Relaxed crystal structures

MgV2O6 (C2/c), relaxed in r2SCAN+U:
{"group": "C2/c", "cell": {"a": 10.006, "b": 8.977, "c": 5.791, "beta": 110.87}, "sites": [["Mg", "4e", 0, 0.9144, 0.25], ["V", "8f", 0.2964, 0.09, 0.2537], ["O", "8f", 0.117, 0.078, 0.1379], ["O", "8f", 0.3516, 0.2631, 0.273], ["O", "8f", 0.3613, -0.0081, 1.0504]]}

MgV2O6 (Pbcn), relaxed in r2SCAN+U:
{"group": "Pbcn", "cell": {"a": 9.353, "b": 8.972, "c": 5.713}, "sites": [["Mg", "4c", 0, 0.0887, 0.75], ["V", "8d", 0.2947, 0.0924, 0.0968], ["O", "8d", 0.1157, 0.0813, 0.0763], ["O", "8d", 0.3511, 0.2653, 0.1182], ["O", "8d", 0.3604, 0.9927, 0.3395]]}

Mg4V2O9 (Ibam), relaxed in r2SCAN+U:
{"group": "Ibam", "cell": {"a": 8.522, "b": 15.036, "c": 5.989}, "sites": [["Mg", "8f", 0.1658, 0, 0.25], ["Mg", "8j", 0.9672, 0.1657, 0], ["V", "8j", 0.2961, 0.1366, 0], ["O", "4c", 0, 0, 0], ["O", "8j", 0.3309, 0.0258, 0], ["O", "16k", 0.1642, 0.1444, 0.2258], ["O", "8j", 0.4514, 0.2029, 0]]}

MgV2O6 (Pbca), relaxed in r2SCAN+U:
{"group": "Pbca", "cell": {"a": 18.663, "b": 8.993, "c": 5.759}, "sites": [["Mg", "8c", 0.3742, 0.663, 0.8953], ["V", "8c", 0.5229, 0.84, 0.7182], ["V", "8c", 0.2264, 0.8414, 0.0556], ["O", "8c", 0.4331, 0.8266, 0.7126], ["O", "8c", 0.5505, 0.0133, 0.7143], ["O", "8c", 0.5562, 0.7479, 0.4698], ["O", "8c", 0.3162, 0.8309, 0.0725], ["O", "8c", 0.1987, 0.0139, 0.0291], ["O", "8c", 0.1942, 0.7396, 0.8159]]}
